Relaxed structures from a DFT study of an adlayer of NO on Ir(111)

They can include metastable forms and reference structures, such as a clean host or a free molecule. Learned potentials proposed many of the starting structures, and made any amorphous part.

A slab (Ir96N6O6), relaxed in rev-vdW-DF2 with the first 64 atoms held:
108
Lattice="10.9144 0 0 -5.4572 9.4522 0 0 0 27.5" pbc="T T F"
Ir 1.364 0.788 6
Ir 4.093 0.788 6
Ir 6.822 0.788 6
Ir 9.55 0.788 6
Ir 0 3.151 6
Ir 2.729 3.151 6
Ir 5.457 3.151 6
Ir 8.186 3.151 6
Ir -1.364 5.514 6
Ir 1.364 5.514 6
Ir 4.093 5.514 6
Ir 6.822 5.514 6
Ir -2.729 7.877 6
Ir 0 7.877 6
Ir 2.729 7.877 6
Ir 5.457 7.877 6
Ir 0 0 8.228
Ir 2.729 0 8.228
Ir 5.457 0 8.228
Ir 8.186 0 8.228
Ir -1.364 2.363 8.228
Ir 1.364 2.363 8.228
Ir 4.093 2.363 8.228
Ir 6.822 2.363 8.228
Ir -2.729 4.726 8.228
Ir 0 4.726 8.228
Ir 2.729 4.726 8.228
Ir 5.457 4.726 8.228
Ir -4.093 7.089 8.228
Ir -1.364 7.089 8.228
Ir 1.364 7.089 8.228
Ir 4.093 7.089 8.228
Ir 0 1.575 10.456
Ir 2.729 1.575 10.456
Ir 5.457 1.575 10.456
Ir 8.186 1.575 10.456
Ir -1.364 3.938 10.456
Ir 1.364 3.938 10.456
Ir 4.093 3.938 10.456
Ir 6.822 3.938 10.456
Ir -2.729 6.301 10.456
Ir 0 6.301 10.456
Ir 2.729 6.301 10.456
Ir 5.457 6.301 10.456
Ir -4.093 8.665 10.456
Ir -1.364 8.665 10.456
Ir 1.364 8.665 10.456
Ir 4.093 8.665 10.456
Ir 1.364 0.788 12.684
Ir 4.093 0.788 12.684
Ir 6.822 0.788 12.684
Ir 9.55 0.788 12.684
Ir 0 3.151 12.684
Ir 2.729 3.151 12.684
Ir 5.457 3.151 12.684
Ir 8.186 3.151 12.684
Ir -1.364 5.514 12.684
Ir 1.364 5.514 12.684
Ir 4.093 5.514 12.684
Ir 6.822 5.514 12.684
Ir -2.729 7.877 12.684
Ir 0 7.877 12.684
Ir 2.729 7.877 12.684
Ir 5.457 7.877 12.684
Ir 2.731 0.002 14.885
Ir -1.363 2.361 14.886
Ir 1.37 2.368 14.88
Ir 4.094 2.377 14.919
Ir 6.817 2.358 14.88
Ir -2.72 4.721 14.891
Ir 0.003 4.728 14.885
Ir 2.75 4.714 14.921
Ir 5.444 4.717 14.928
Ir -4.092 7.087 14.886
Ir -1.358 7.094 14.88
Ir 1.366 7.103 14.919
Ir 4.088 7.084 14.88
Ir -5.448 9.447 14.891
Ir 0.021 9.44 14.921
Ir 2.715 9.443 14.928
Ir -1.345 3.931 17.037
Ir -4.074 8.657 17.037
Ir -0.019 1.549 17.144
Ir 2.747 1.53 17.127
Ir 5.455 1.557 17.109
Ir 8.244 1.582 17.135
Ir 1.344 3.961 17.132
Ir 6.871 3.96 17.136
Ir -2.747 6.275 17.145
Ir 0.018 6.256 17.128
Ir 2.726 6.283 17.11
Ir 5.516 6.308 17.135
Ir -1.384 8.687 17.132
Ir 4.143 8.686 17.136
Ir 4.107 3.931 17.395
Ir 1.378 8.657 17.395
N 1.372 2.358 18.456
N 6.839 2.352 18.453
N -1.357 7.084 18.456
N 4.111 7.078 18.452
N 4.111 3.926 19.157
N 1.383 8.65 19.157
O 6.831 2.346 19.673
O 1.388 2.359 19.672
O -1.34 7.085 19.672
O 4.103 7.072 19.672
O 4.13 3.927 20.312
O 1.404 8.648 20.311

A slab (Ir96N6O6), relaxed in rev-vdW-DF2 with the first 64 atoms held:
108
Lattice="10.9144 0 0 -5.4572 9.4522 0 0 0 27.5" pbc="T T F"
Ir 1.364 0.788 6
Ir 4.093 0.788 6
Ir 6.822 0.788 6
Ir 9.55 0.788 6
Ir 0 3.151 6
Ir 2.729 3.151 6
Ir 5.457 3.151 6
Ir 8.186 3.151 6
Ir -1.364 5.514 6
Ir 1.364 5.514 6
Ir 4.093 5.514 6
Ir 6.822 5.514 6
Ir -2.729 7.877 6
Ir 0 7.877 6
Ir 2.729 7.877 6
Ir 5.457 7.877 6
Ir 0 0 8.228
Ir 2.729 0 8.228
Ir 5.457 0 8.228
Ir 8.186 0 8.228
Ir -1.364 2.363 8.228
Ir 1.364 2.363 8.228
Ir 4.093 2.363 8.228
Ir 6.822 2.363 8.228
Ir -2.729 4.726 8.228
Ir 0 4.726 8.228
Ir 2.729 4.726 8.228
Ir 5.457 4.726 8.228
Ir -4.093 7.089 8.228
Ir -1.364 7.089 8.228
Ir 1.364 7.089 8.228
Ir 4.093 7.089 8.228
Ir 0 1.575 10.456
Ir 2.729 1.575 10.456
Ir 5.457 1.575 10.456
Ir 8.186 1.575 10.456
Ir -1.364 3.938 10.456
Ir 1.364 3.938 10.456
Ir 4.093 3.938 10.456
Ir 6.822 3.938 10.456
Ir -2.729 6.301 10.456
Ir 0 6.301 10.456
Ir 2.729 6.301 10.456
Ir 5.457 6.301 10.456
Ir -4.093 8.665 10.456
Ir -1.364 8.665 10.456
Ir 1.364 8.665 10.456
Ir 4.093 8.665 10.456
Ir 1.364 0.788 12.684
Ir 4.093 0.788 12.684
Ir 6.822 0.788 12.684
Ir 9.55 0.788 12.684
Ir 0 3.151 12.684
Ir 2.729 3.151 12.684
Ir 5.457 3.151 12.684
Ir 8.186 3.151 12.684
Ir -1.364 5.514 12.684
Ir 1.364 5.514 12.684
Ir 4.093 5.514 12.684
Ir 6.822 5.514 12.684
Ir -2.729 7.877 12.684
Ir 0 7.877 12.684
Ir 2.729 7.877 12.684
Ir 5.457 7.877 12.684
Ir 2.73 0 14.884
Ir -1.352 2.381 14.916
Ir 1.365 2.371 14.872
Ir 4.084 2.379 14.912
Ir 6.824 2.361 14.898
Ir -2.701 4.728 14.914
Ir -0.01 4.718 14.91
Ir 2.748 4.715 14.908
Ir 5.439 4.726 14.912
Ir -4.092 7.088 14.884
Ir -1.357 7.085 14.875
Ir 1.366 7.102 14.91
Ir 4.087 7.084 14.872
Ir -5.448 9.447 14.888
Ir 0.012 9.428 14.914
Ir 2.719 9.433 14.916
Ir -4.078 8.656 17.033
Ir 0.004 1.527 17.129
Ir 2.756 1.528 17.127
Ir 5.481 1.569 17.064
Ir 8.187 1.575 17.065
Ir 6.839 3.921 17.064
Ir 1.381 3.954 17.106
Ir -2.76 6.304 17.131
Ir 0.031 6.284 17.11
Ir 2.723 6.279 17.106
Ir 5.511 6.301 17.127
Ir -1.382 8.691 17.131
Ir 4.137 8.685 17.129
Ir -1.385 3.91 17.381
Ir 4.147 3.907 17.384
Ir 1.379 8.696 17.381
N 1.38 2.36 18.44
N -1.353 7.083 18.444
N 4.103 7.077 18.44
N -1.395 3.894 19.143
N 4.173 3.893 19.146
N 1.388 8.713 19.144
O 1.383 2.373 19.662
O -1.329 7.069 19.666
O 4.094 7.068 19.662
O -1.433 3.854 20.299
O 4.233 3.858 20.301
O 1.404 8.766 20.299

A slab (Ir96N6O6), relaxed in rev-vdW-DF2 with the first 64 atoms held:
108
Lattice="10.9144 0 0 -5.4572 9.4522 0 0 0 27.5" pbc="T T F"
Ir 1.364 0.788 6
Ir 4.093 0.788 6
Ir 6.822 0.788 6
Ir 9.55 0.788 6
Ir 0 3.151 6
Ir 2.729 3.151 6
Ir 5.457 3.151 6
Ir 8.186 3.151 6
Ir -1.364 5.514 6
Ir 1.364 5.514 6
Ir 4.093 5.514 6
Ir 6.822 5.514 6
Ir -2.729 7.877 6
Ir 0 7.877 6
Ir 2.729 7.877 6
Ir 5.457 7.877 6
Ir 0 0 8.228
Ir 2.729 0 8.228
Ir 5.457 0 8.228
Ir 8.186 0 8.228
Ir -1.364 2.363 8.228
Ir 1.364 2.363 8.228
Ir 4.093 2.363 8.228
Ir 6.822 2.363 8.228
Ir -2.729 4.726 8.228
Ir 0 4.726 8.228
Ir 2.729 4.726 8.228
Ir 5.457 4.726 8.228
Ir -4.093 7.089 8.228
Ir -1.364 7.089 8.228
Ir 1.364 7.089 8.228
Ir 4.093 7.089 8.228
Ir 0 1.575 10.456
Ir 2.729 1.575 10.456
Ir 5.457 1.575 10.456
Ir 8.186 1.575 10.456
Ir -1.364 3.938 10.456
Ir 1.364 3.938 10.456
Ir 4.093 3.938 10.456
Ir 6.822 3.938 10.456
Ir -2.729 6.301 10.456
Ir 0 6.301 10.456
Ir 2.729 6.301 10.456
Ir 5.457 6.301 10.456
Ir -4.093 8.665 10.456
Ir -1.364 8.665 10.456
Ir 1.364 8.665 10.456
Ir 4.093 8.665 10.456
Ir 1.364 0.788 12.684
Ir 4.093 0.788 12.684
Ir 6.822 0.788 12.684
Ir 9.55 0.788 12.684
Ir 0 3.151 12.684
Ir 2.729 3.151 12.684
Ir 5.457 3.151 12.684
Ir 8.186 3.151 12.684
Ir -1.364 5.514 12.684
Ir 1.364 5.514 12.684
Ir 4.093 5.514 12.684
Ir 6.822 5.514 12.684
Ir -2.729 7.877 12.684
Ir 0 7.877 12.684
Ir 2.729 7.877 12.684
Ir 5.457 7.877 12.684
Ir 2.713 0 14.907
Ir 5.481 0.003 14.906
Ir 1.369 2.36 14.874
Ir 4.096 2.38 14.918
Ir 6.819 2.36 14.874
Ir 9.551 2.36 14.886
Ir 0.012 4.722 14.87
Ir 2.752 4.712 14.928
Ir 5.444 4.715 14.923
Ir 8.18 4.716 14.873
Ir -4.098 7.109 14.918
Ir -1.362 7.096 14.888
Ir 1.376 7.115 14.924
Ir 4.095 7.09 14.873
Ir -5.437 9.443 14.917
Ir 2.718 9.448 14.915
Ir -1.349 3.967 17.044
Ir 2.759 1.548 17.103
Ir 5.454 1.548 17.104
Ir -0.031 1.574 17.127
Ir 8.241 1.574 17.128
Ir 1.335 3.963 17.135
Ir 6.877 3.958 17.136
Ir -2.69 6.253 17.066
Ir -0.015 6.259 17.067
Ir 2.723 6.28 17.106
Ir 5.499 6.277 17.108
Ir -1.348 8.636 17.057
Ir 4.112 8.68 17.114
Ir 4.103 3.921 17.391
Ir -4.033 8.621 17.387
Ir 1.338 8.623 17.384
N 1.368 2.347 18.437
N 6.841 2.34 18.445
N 4.11 7.077 18.435
N -3.996 8.607 19.148
N 1.321 8.609 19.146
N 4.115 3.918 19.154
O 1.393 2.336 19.659
O 6.834 2.331 19.667
O 4.119 7.076 19.661
O 4.118 3.921 20.309
O -3.939 8.558 20.302
O 1.291 8.552 20.301

A slab (Ir96N8O8), relaxed in rev-vdW-DF2 with the first 64 atoms held:
112
Lattice="10.9144 0 0 -5.4572 9.4522 0 0 0 27.5" pbc="T T F"
Ir 1.364 0.788 6
Ir 4.093 0.788 6
Ir 6.822 0.788 6
Ir 9.55 0.788 6
Ir 0 3.151 6
Ir 2.729 3.151 6
Ir 5.457 3.151 6
Ir 8.186 3.151 6
Ir -1.364 5.514 6
Ir 1.364 5.514 6
Ir 4.093 5.514 6
Ir 6.822 5.514 6
Ir -2.729 7.877 6
Ir 0 7.877 6
Ir 2.729 7.877 6
Ir 5.457 7.877 6
Ir 0 0 8.228
Ir 2.729 0 8.228
Ir 5.457 0 8.228
Ir 8.186 0 8.228
Ir -1.364 2.363 8.228
Ir 1.364 2.363 8.228
Ir 4.093 2.363 8.228
Ir 6.822 2.363 8.228
Ir -2.729 4.726 8.228
Ir 0 4.726 8.228
Ir 2.729 4.726 8.228
Ir 5.457 4.726 8.228
Ir -4.093 7.089 8.228
Ir -1.364 7.089 8.228
Ir 1.364 7.089 8.228
Ir 4.093 7.089 8.228
Ir 0 1.575 10.456
Ir 2.729 1.575 10.456
Ir 5.457 1.575 10.456
Ir 8.186 1.575 10.456
Ir -1.364 3.938 10.456
Ir 1.364 3.938 10.456
Ir 4.093 3.938 10.456
Ir 6.822 3.938 10.456
Ir -2.729 6.301 10.456
Ir 0 6.301 10.456
Ir 2.729 6.301 10.456
Ir 5.457 6.301 10.456
Ir -4.093 8.665 10.456
Ir -1.364 8.665 10.456
Ir 1.364 8.665 10.456
Ir 4.093 8.665 10.456
Ir 1.364 0.788 12.684
Ir 4.093 0.788 12.684
Ir 6.822 0.788 12.684
Ir 9.55 0.788 12.684
Ir 0 3.151 12.684
Ir 2.729 3.151 12.684
Ir 5.457 3.151 12.684
Ir 8.186 3.151 12.684
Ir -1.364 5.514 12.684
Ir 1.364 5.514 12.684
Ir 4.093 5.514 12.684
Ir 6.822 5.514 12.684
Ir -2.729 7.877 12.684
Ir 0 7.877 12.684
Ir 2.729 7.877 12.684
Ir 5.457 7.877 12.684
Ir -1.363 2.377 14.912
Ir 1.365 2.363 14.87
Ir 4.094 2.377 14.912
Ir 6.822 2.363 14.87
Ir -2.706 4.713 14.912
Ir -0.011 4.718 14.911
Ir 2.751 4.713 14.912
Ir 5.446 4.718 14.911
Ir -4.091 7.103 14.912
Ir -1.364 7.089 14.87
Ir 1.366 7.103 14.912
Ir 4.094 7.089 14.87
Ir -5.435 9.439 14.912
Ir -2.739 9.444 14.911
Ir 0.023 9.439 14.912
Ir 2.718 9.444 14.911
Ir -0.006 1.555 17.101
Ir 2.763 1.555 17.102
Ir 5.451 1.555 17.102
Ir 8.22 1.556 17.102
Ir 1.379 3.953 17.102
Ir 6.836 3.954 17.102
Ir -2.734 6.281 17.101
Ir 0.034 6.282 17.102
Ir 2.723 6.281 17.102
Ir 5.491 6.282 17.102
Ir -1.35 8.679 17.102
Ir 4.107 8.68 17.101
Ir -1.353 3.932 17.398
Ir 4.104 3.932 17.397
Ir -4.082 8.658 17.398
Ir 1.375 8.658 17.398
N 1.376 2.356 18.433
N 6.833 2.356 18.433
N -1.353 7.082 18.433
N 4.105 7.082 18.433
N -1.344 3.927 19.16
N 4.113 3.927 19.16
N -4.073 8.653 19.16
N 1.384 8.653 19.16
O 1.38 2.354 19.66
O 6.837 2.354 19.66
O -1.349 7.08 19.66
O 4.108 7.08 19.66
O -1.341 3.924 20.315
O 4.117 3.924 20.315
O 1.389 8.649 20.315
O -4.069 8.65 20.315

A slab (Ir96N8O8), relaxed in rev-vdW-DF2 with the first 64 atoms held:
112
Lattice="10.9144 0 0 -5.4572 9.4522 0 0 0 27.5" pbc="T T F"
Ir 1.364 0.788 6
Ir 4.093 0.788 6
Ir 6.822 0.788 6
Ir 9.55 0.788 6
Ir 0 3.151 6
Ir 2.729 3.151 6
Ir 5.457 3.151 6
Ir 8.186 3.151 6
Ir -1.364 5.514 6
Ir 1.364 5.514 6
Ir 4.093 5.514 6
Ir 6.822 5.514 6
Ir -2.729 7.877 6
Ir 0 7.877 6
Ir 2.729 7.877 6
Ir 5.457 7.877 6
Ir 0 0 8.228
Ir 2.729 0 8.228
Ir 5.457 0 8.228
Ir 8.186 0 8.228
Ir -1.364 2.363 8.228
Ir 1.364 2.363 8.228
Ir 4.093 2.363 8.228
Ir 6.822 2.363 8.228
Ir -2.729 4.726 8.228
Ir 0 4.726 8.228
Ir 2.729 4.726 8.228
Ir 5.457 4.726 8.228
Ir -4.093 7.089 8.228
Ir -1.364 7.089 8.228
Ir 1.364 7.089 8.228
Ir 4.093 7.089 8.228
Ir 0 1.575 10.456
Ir 2.729 1.575 10.456
Ir 5.457 1.575 10.456
Ir 8.186 1.575 10.456
Ir -1.364 3.938 10.456
Ir 1.364 3.938 10.456
Ir 4.093 3.938 10.456
Ir 6.822 3.938 10.456
Ir -2.729 6.301 10.456
Ir 0 6.301 10.456
Ir 2.729 6.301 10.456
Ir 5.457 6.301 10.456
Ir -4.093 8.665 10.456
Ir -1.364 8.665 10.456
Ir 1.364 8.665 10.456
Ir 4.093 8.665 10.456
Ir 1.364 0.788 12.684
Ir 4.093 0.788 12.684
Ir 6.822 0.788 12.684
Ir 9.55 0.788 12.684
Ir 0 3.151 12.684
Ir 2.729 3.151 12.684
Ir 5.457 3.151 12.684
Ir 8.186 3.151 12.684
Ir -1.364 5.514 12.684
Ir 1.364 5.514 12.684
Ir 4.093 5.514 12.684
Ir 6.822 5.514 12.684
Ir -2.729 7.877 12.684
Ir 0 7.877 12.684
Ir 2.729 7.877 12.684
Ir 5.457 7.877 12.684
Ir 2.738 0.014 14.927
Ir 5.46 0 14.851
Ir -1.362 2.363 14.851
Ir 1.381 2.357 14.919
Ir 4.083 2.356 14.922
Ir 6.831 2.377 14.928
Ir 0.009 4.74 14.927
Ir 2.731 4.726 14.851
Ir 5.474 4.72 14.919
Ir 8.176 4.719 14.922
Ir -4.091 7.09 14.851
Ir -1.347 7.083 14.919
Ir 1.355 7.082 14.922
Ir 4.102 7.103 14.928
Ir 2.745 9.446 14.919
Ir 5.448 9.445 14.922
Ir 5.461 1.547 17.094
Ir -0.005 1.573 17.093
Ir 8.208 1.571 17.094
Ir -1.36 3.91 17.094
Ir 1.386 3.935 17.094
Ir 4.088 3.936 17.093
Ir -2.734 6.299 17.093
Ir 2.733 6.273 17.094
Ir 5.479 6.298 17.094
Ir -4.089 8.636 17.094
Ir -1.342 8.661 17.094
Ir 1.359 8.662 17.093
Ir 2.697 1.538 17.409
Ir 6.79 3.901 17.41
Ir -0.032 6.264 17.41
Ir 4.061 8.627 17.41
N -1.347 2.357 18.484
N 2.747 4.719 18.484
N -4.075 7.082 18.484
N 0.018 9.446 18.484
N 2.664 1.515 19.169
N 6.755 3.88 19.17
N -0.065 6.242 19.17
N 4.026 8.606 19.17
O -1.349 2.352 19.704
O 2.745 4.715 19.704
O -4.077 7.078 19.704
O 0.016 9.441 19.704
O 2.595 1.454 20.322
O 6.68 3.822 20.323
O -0.136 6.182 20.323
O 3.952 8.549 20.323

A slab (Ir96N8O8), relaxed in rev-vdW-DF2 with the first 64 atoms held:
112
Lattice="10.9144 0 0 -5.4572 9.4522 0 0 0 27.5" pbc="T T F"
Ir 1.364 0.788 6
Ir 4.093 0.788 6
Ir 6.822 0.788 6
Ir 9.55 0.788 6
Ir 0 3.151 6
Ir 2.729 3.151 6
Ir 5.457 3.151 6
Ir 8.186 3.151 6
Ir -1.364 5.514 6
Ir 1.364 5.514 6
Ir 4.093 5.514 6
Ir 6.822 5.514 6
Ir -2.729 7.877 6
Ir 0 7.877 6
Ir 2.729 7.877 6
Ir 5.457 7.877 6
Ir 0 0 8.228
Ir 2.729 0 8.228
Ir 5.457 0 8.228
Ir 8.186 0 8.228
Ir -1.364 2.363 8.228
Ir 1.364 2.363 8.228
Ir 4.093 2.363 8.228
Ir 6.822 2.363 8.228
Ir -2.729 4.726 8.228
Ir 0 4.726 8.228
Ir 2.729 4.726 8.228
Ir 5.457 4.726 8.228
Ir -4.093 7.089 8.228
Ir -1.364 7.089 8.228
Ir 1.364 7.089 8.228
Ir 4.093 7.089 8.228
Ir 0 1.575 10.456
Ir 2.729 1.575 10.456
Ir 5.457 1.575 10.456
Ir 8.186 1.575 10.456
Ir -1.364 3.938 10.456
Ir 1.364 3.938 10.456
Ir 4.093 3.938 10.456
Ir 6.822 3.938 10.456
Ir -2.729 6.301 10.456
Ir 0 6.301 10.456
Ir 2.729 6.301 10.456
Ir 5.457 6.301 10.456
Ir -4.093 8.665 10.456
Ir -1.364 8.665 10.456
Ir 1.364 8.665 10.456
Ir 4.093 8.665 10.456
Ir 1.364 0.788 12.684
Ir 4.093 0.788 12.684
Ir 6.822 0.788 12.684
Ir 9.55 0.788 12.684
Ir 0 3.151 12.684
Ir 2.729 3.151 12.684
Ir 5.457 3.151 12.684
Ir 8.186 3.151 12.684
Ir -1.364 5.514 12.684
Ir 1.364 5.514 12.684
Ir 4.093 5.514 12.684
Ir 6.822 5.514 12.684
Ir -2.729 7.877 12.684
Ir 0 7.877 12.684
Ir 2.729 7.877 12.684
Ir 5.457 7.877 12.684
Ir -1.359 2.372 14.902
Ir 1.36 2.362 14.875
Ir 4.088 2.377 14.907
Ir 6.825 2.361 14.889
Ir -2.703 4.726 14.908
Ir -0.013 4.714 14.916
Ir 2.748 4.715 14.903
Ir 5.443 4.724 14.907
Ir -4.093 7.108 14.916
Ir -1.362 7.088 14.867
Ir 1.368 7.106 14.916
Ir 4.091 7.093 14.875
Ir -5.443 9.444 14.908
Ir -2.745 9.443 14.916
Ir 0.013 9.43 14.908
Ir 2.723 9.443 14.902
Ir 0.013 1.57 17.149
Ir 2.768 1.561 17.098
Ir 5.49 1.57 17.056
Ir 8.173 1.583 17.13
Ir 6.843 3.912 17.056
Ir 1.392 3.953 17.102
Ir -2.737 6.279 17.101
Ir 0.035 6.281 17.105
Ir 2.73 6.27 17.102
Ir 5.489 6.274 17.098
Ir -1.35 8.683 17.101
Ir 4.104 8.656 17.149
Ir -1.38 3.95 17.365
Ir 4.153 3.904 17.377
Ir -4.051 8.64 17.379
Ir 1.346 8.673 17.365
N -1.349 7.08 18.437
N 9.514 0.809 18.523
N 1.427 2.389 18.467
N 4.102 7.022 18.467
N -1.383 3.941 19.134
N 4.204 3.874 19.141
N -4.057 8.643 19.146
N 1.353 8.679 19.134
O 9.507 0.812 19.742
O 1.446 2.396 19.69
O 4.105 7.002 19.69
O -1.341 7.075 19.664
O 4.292 3.823 20.293
O -1.393 3.943 20.289
O -4.061 8.646 20.301
O 1.346 8.687 20.289

A slab (Ir96N8O8), relaxed in rev-vdW-DF2 with the first 64 atoms held:
112
Lattice="10.9144 0 0 -5.4572 9.4522 0 0 0 27.5" pbc="T T F"
Ir 1.364 0.788 6
Ir 4.093 0.788 6
Ir 6.822 0.788 6
Ir 9.55 0.788 6
Ir 0 3.151 6
Ir 2.729 3.151 6
Ir 5.457 3.151 6
Ir 8.186 3.151 6
Ir -1.364 5.514 6
Ir 1.364 5.514 6
Ir 4.093 5.514 6
Ir 6.822 5.514 6
Ir -2.729 7.877 6
Ir 0 7.877 6
Ir 2.729 7.877 6
Ir 5.457 7.877 6
Ir 0 0 8.228
Ir 2.729 0 8.228
Ir 5.457 0 8.228
Ir 8.186 0 8.228
Ir -1.364 2.363 8.228
Ir 1.364 2.363 8.228
Ir 4.093 2.363 8.228
Ir 6.822 2.363 8.228
Ir -2.729 4.726 8.228
Ir 0 4.726 8.228
Ir 2.729 4.726 8.228
Ir 5.457 4.726 8.228
Ir -4.093 7.089 8.228
Ir -1.364 7.089 8.228
Ir 1.364 7.089 8.228
Ir 4.093 7.089 8.228
Ir 0 1.575 10.456
Ir 2.729 1.575 10.456
Ir 5.457 1.575 10.456
Ir 8.186 1.575 10.456
Ir -1.364 3.938 10.456
Ir 1.364 3.938 10.456
Ir 4.093 3.938 10.456
Ir 6.822 3.938 10.456
Ir -2.729 6.301 10.456
Ir 0 6.301 10.456
Ir 2.729 6.301 10.456
Ir 5.457 6.301 10.456
Ir -4.093 8.665 10.456
Ir -1.364 8.665 10.456
Ir 1.364 8.665 10.456
Ir 4.093 8.665 10.456
Ir 1.364 0.788 12.684
Ir 4.093 0.788 12.684
Ir 6.822 0.788 12.684
Ir 9.55 0.788 12.684
Ir 0 3.151 12.684
Ir 2.729 3.151 12.684
Ir 5.457 3.151 12.684
Ir 8.186 3.151 12.684
Ir -1.364 5.514 12.684
Ir 1.364 5.514 12.684
Ir 4.093 5.514 12.684
Ir 6.822 5.514 12.684
Ir -2.729 7.877 12.684
Ir 0 7.877 12.684
Ir 2.729 7.877 12.684
Ir 5.457 7.877 12.684
Ir 1.37 2.359 14.88
Ir 4.093 2.369 14.905
Ir 6.812 2.357 14.881
Ir 9.55 2.356 14.88
Ir -2.722 4.721 14.878
Ir 0.006 4.729 14.88
Ir 2.75 4.712 14.922
Ir 5.442 4.713 14.921
Ir -4.09 7.107 14.921
Ir -1.364 7.1 14.881
Ir 1.363 7.107 14.921
Ir 4.093 7.088 14.876
Ir -5.435 9.439 14.923
Ir -2.735 9.448 14.905
Ir 0.01 9.446 14.905
Ir 2.711 9.443 14.921
Ir -1.35 3.929 17.026
Ir -0.031 1.585 17.129
Ir 2.737 1.569 17.146
Ir 5.473 1.571 17.146
Ir 8.239 1.588 17.125
Ir 1.339 3.959 17.128
Ir 6.871 3.957 17.124
Ir -2.721 6.247 17.124
Ir 0.014 6.248 17.125
Ir 2.718 6.28 17.107
Ir 5.492 6.28 17.105
Ir -1.354 8.652 17.146
Ir 4.105 8.683 17.107
Ir 4.103 3.965 17.384
Ir -4.112 8.64 17.385
Ir 1.405 8.639 17.377
N 4.105 7.081 18.442
N 4.108 0.778 18.542
N 1.312 2.392 18.485
N 6.893 2.392 18.483
N -1.355 7.012 18.483
N 1.399 8.641 19.144
N 4.109 3.952 19.151
N -4.098 8.64 19.151
O 1.319 2.39 19.701
O 6.893 2.393 19.7
O -1.355 7.012 19.7
O 4.109 7.079 19.667
O 4.106 0.78 19.757
O 4.117 3.97 20.305
O -4.109 8.621 20.305
O 1.412 8.629 20.298

A slab (Ir96N10O10), relaxed in rev-vdW-DF2 with the first 64 atoms held:
116
Lattice="10.9144 0 0 -5.4572 9.4522 0 0 0 27.5" pbc="T T F"
Ir 1.364 0.788 6
Ir 4.093 0.788 6
Ir 6.822 0.788 6
Ir 9.55 0.788 6
Ir 0 3.151 6
Ir 2.729 3.151 6
Ir 5.457 3.151 6
Ir 8.186 3.151 6
Ir -1.364 5.514 6
Ir 1.364 5.514 6
Ir 4.093 5.514 6
Ir 6.822 5.514 6
Ir -2.729 7.877 6
Ir 0 7.877 6
Ir 2.729 7.877 6
Ir 5.457 7.877 6
Ir 0 0 8.228
Ir 2.729 0 8.228
Ir 5.457 0 8.228
Ir 8.186 0 8.228
Ir -1.364 2.363 8.228
Ir 1.364 2.363 8.228
Ir 4.093 2.363 8.228
Ir 6.822 2.363 8.228
Ir -2.729 4.726 8.228
Ir 0 4.726 8.228
Ir 2.729 4.726 8.228
Ir 5.457 4.726 8.228
Ir -4.093 7.089 8.228
Ir -1.364 7.089 8.228
Ir 1.364 7.089 8.228
Ir 4.093 7.089 8.228
Ir 0 1.575 10.456
Ir 2.729 1.575 10.456
Ir 5.457 1.575 10.456
Ir 8.186 1.575 10.456
Ir -1.364 3.938 10.456
Ir 1.364 3.938 10.456
Ir 4.093 3.938 10.456
Ir 6.822 3.938 10.456
Ir -2.729 6.301 10.456
Ir 0 6.301 10.456
Ir 2.729 6.301 10.456
Ir 5.457 6.301 10.456
Ir -4.093 8.665 10.456
Ir -1.364 8.665 10.456
Ir 1.364 8.665 10.456
Ir 4.093 8.665 10.456
Ir 1.364 0.788 12.684
Ir 4.093 0.788 12.684
Ir 6.822 0.788 12.684
Ir 9.55 0.788 12.684
Ir 0 3.151 12.684
Ir 2.729 3.151 12.684
Ir 5.457 3.151 12.684
Ir 8.186 3.151 12.684
Ir -1.364 5.514 12.684
Ir 1.364 5.514 12.684
Ir 4.093 5.514 12.684
Ir 6.822 5.514 12.684
Ir -2.729 7.877 12.684
Ir 0 7.877 12.684
Ir 2.729 7.877 12.684
Ir 5.457 7.877 12.684
Ir -1.363 2.378 14.913
Ir 1.366 2.361 14.875
Ir 4.096 2.373 14.907
Ir 6.819 2.364 14.878
Ir -2.718 4.72 14.902
Ir -0.012 4.717 14.912
Ir 2.753 4.712 14.919
Ir 5.45 4.718 14.907
Ir -4.09 7.099 14.907
Ir -1.366 7.09 14.878
Ir 1.366 7.104 14.913
Ir 4.095 7.088 14.875
Ir -5.433 9.438 14.919
Ir -2.735 9.444 14.907
Ir 0.011 9.446 14.902
Ir 2.717 9.443 14.912
Ir -0.01 1.56 17.102
Ir 2.738 1.569 17.142
Ir 8.211 1.56 17.096
Ir 1.372 3.954 17.102
Ir 0.025 6.286 17.096
Ir 2.718 6.286 17.102
Ir 5.466 6.295 17.142
Ir 4.1 8.68 17.102
Ir 5.471 1.567 17.151
Ir 6.835 3.93 17.152
Ir -2.715 6.293 17.151
Ir -1.351 8.656 17.152
Ir -1.325 3.915 17.376
Ir 4.066 3.953 17.374
Ir 1.404 8.641 17.376
Ir -4.12 8.68 17.374
N 4.104 0.781 18.537
N 6.889 2.324 18.506
N 1.325 2.385 18.474
N 6.833 5.507 18.537
N -1.297 7.05 18.506
N 4.054 7.112 18.474
N -1.328 3.917 19.146
N 4.085 3.943 19.145
N 1.401 8.643 19.146
N -4.101 8.669 19.145
O 6.899 2.318 19.725
O 1.323 2.387 19.697
O -1.287 7.044 19.725
O 4.052 7.113 19.697
O 4.099 0.784 19.753
O 6.828 5.51 19.753
O -1.319 3.911 20.3
O 4.08 3.946 20.299
O 1.41 8.637 20.3
O -4.106 8.672 20.299
